Relaxed surfaces of Pb5Hf4ZrO15 (R-3)

Miller indices refer to the conventional cell with roughly a = 5.5 Å, c = 97.5 Å. A slab's termination, or an adsorbate's site, needn't be the most stable one. Unless it was free, the lattice is the bulk crystal's, which may come from another functional.

A (0001) slab (8 Hf, 30 O, 10 Pb and 2 Zr atoms), relaxed in r2SCAN with the first 32 atoms held:
50
Lattice="5.5083 0 0 -2.7542 4.7704 0 0 0 45.9794" pbc="T T F"
Pb 0 0 11.962
Pb 2.754 1.59 14.14
O 0.77 1.584 15.251
O -1.767 3.311 15.251
O 0.997 4.645 15.251
Hf 0 3.18 16.347
Hf 0 0 16.377
O -0.77 1.596 17.472
O 1.757 3.306 17.472
O -0.987 4.639 17.472
Pb 2.754 1.59 18.583
Pb 0 3.18 20.761
O 3.728 0.131 21.876
O 1.004 1.476 21.876
O 3.531 3.163 21.876
Zr 0 0 22.975
Hf 2.754 1.59 23.009
O 1.77 0.124 24.108
O 4.516 1.471 24.108
O 1.977 3.176 24.108
Pb 0 3.18 25.224
Pb 0 0 27.415
O 0.986 1.72 28.526
O -1.758 3.056 28.526
O 0.771 4.765 28.526
Hf 2.754 1.59 29.621
Hf 0 3.18 29.651
O 1.985 0.006 30.747
O 4.511 1.716 30.747
O 1.767 3.049 30.747
Pb 0 0 31.857
Pb 2.754 1.59 34.037
Pb 0 0 7.509
O 3.553 0.009 8.631
O 0.985 1.689 8.631
O 3.724 3.073 8.631
Hf 2.754 1.59 9.73
Zr 0 3.18 9.743
O 1.984 0.014 10.854
O 4.504 1.711 10.854
O 1.774 3.045 10.854
O 0.763 1.587 35.141
O -1.762 3.316 35.141
O 0.998 4.638 35.141
Hf 0 3.18 36.246
Hf 0 0 36.261
O -0.792 1.593 37.354
O 1.771 3.288 37.354
O -0.979 4.66 37.354
Pb 2.754 1.59 38.471
